Relaxed structures: AgC2N3

A uniaxial stress strained AgC2N3 along [001]. Positive strain is tensile. The atoms and the rest of the lattice relaxed, so that the only stress is the imposed one.

AgC2N3 (Cmcm), relaxed in r2SCAN (doubtful):
{"group": "Cmcm", "cell": {"a": 3.531, "b": 6.05, "c": 16.103}, "sites": [["Ag", "4a", 0, 0, 0], ["C", "8f", 0, 0.2313, 0.679], ["N", "4c", 0, 0.3278, 0.75], ["N", "8f", 0, 0.1675, 0.6107]]}

AgC2N3 (Cmcm), relaxed in PBEsol:
{"group": "Cmcm", "cell": {"a": 3.57, "b": 5.944, "c": 16.533}, "sites": [["Ag", "4a", 0, 0, 0], ["C", "8f", 0, 0.1798, 0.6802], ["N", "4c", 0, 0.2743, 0.75], ["N", "8f", 0, 0.1173, 0.6129]]}

AgC2N3 (Cmcm), -1% uniaxial strain along [001], relaxed in r2SCAN (doubtful):
{"group": "Cmcm", "cell": {"a": 3.541, "b": 6.088, "c": 15.938}, "sites": [["Ag", "4a", 0, 0, 0], ["C", "8f", 0, 0.2427, 0.6784], ["N", "4c", 0, 0.3395, 0.75], ["N", "8f", 0, 0.1785, 0.6095]]}

AgC2N3 (Cmcm), -1% uniaxial strain along [001], relaxed in PBEsol:
{"group": "Cmcm", "cell": {"a": 3.582, "b": 5.973, "c": 16.366}, "sites": [["Ag", "4a", 0, 0, 0], ["C", "8f", 0, 0.1953, 0.6797], ["N", "4c", 0, 0.2909, 0.75], ["N", "8f", 0, 0.131, 0.612]]}

AgC2N3 (Cmcm), +1% uniaxial strain along [001], relaxed in r2SCAN (doubtful):
{"group": "Cmcm", "cell": {"a": 3.523, "b": 6.017, "c": 16.26}, "sites": [["Ag", "4a", 0, 0, 0], ["C", "8f", 0, 0.2193, 0.6796], ["N", "4c", 0, 0.3156, 0.75], ["N", "8f", 0, 0.1562, 0.6118]]}

AgC2N3 (Cmcm), +1% uniaxial strain along [001], relaxed in PBEsol:
{"group": "Cmcm", "cell": {"a": 3.556, "b": 5.918, "c": 16.696}, "sites": [["Ag", "4a", 0, 0, 0], ["C", "8f", 0, 0.1626, 0.6806], ["N", "4c", 0, 0.2557, 0.75], ["N", "8f", 0, 0.102, 0.6138]]}

AgC2N3 (Cmcm), +2% uniaxial strain along [001], relaxed in r2SCAN (doubtful):
{"group": "Cmcm", "cell": {"a": 3.517, "b": 5.983, "c": 16.421}, "sites": [["Ag", "4a", 0, 0, 0], ["C", "8f", 0, 0.2062, 0.6801], ["N", "4c", 0, 0.3021, 0.75], ["N", "8f", 0, 0.1437, 0.6129]]}

AgC2N3 (Cmcm), +2% uniaxial strain along [001], relaxed in PBEsol:
{"group": "Cmcm", "cell": {"a": 3.545, "b": 5.9, "c": 16.861}, "sites": [["Ag", "4a", 0, 0, 0], ["C", "8f", 0, 0.1444, 0.6809], ["N", "4c", 0, 0.2356, 0.75], ["N", "8f", 0, 0.0866, 0.6144]]}

AgC2N3 (Cmcm), +2% uniaxial strain along [001], other dimensions held, relaxed in r2SCAN (doubtful):
{"group": "Cmcm", "cell": {"a": 3.529, "b": 6.055, "c": 16.421}, "sites": [["Ag", "4a", 0, 0, 0], ["C", "8f", 0, 0.2037, 0.6801], ["N", "4c", 0, 0.2983, 0.75], ["N", "8f", 0, 0.142, 0.6128]]}

AgC2N3 (Cmcm), +2% uniaxial strain along [001], other dimensions held, relaxed in PBEsol:
{"group": "Cmcm", "cell": {"a": 3.57, "b": 5.945, "c": 16.861}, "sites": [["Ag", "4a", 0, 0, 0], ["C", "8f", 0, 0.1434, 0.6809], ["N", "4c", 0, 0.2338, 0.75], ["N", "8f", 0, 0.0861, 0.6143]]}
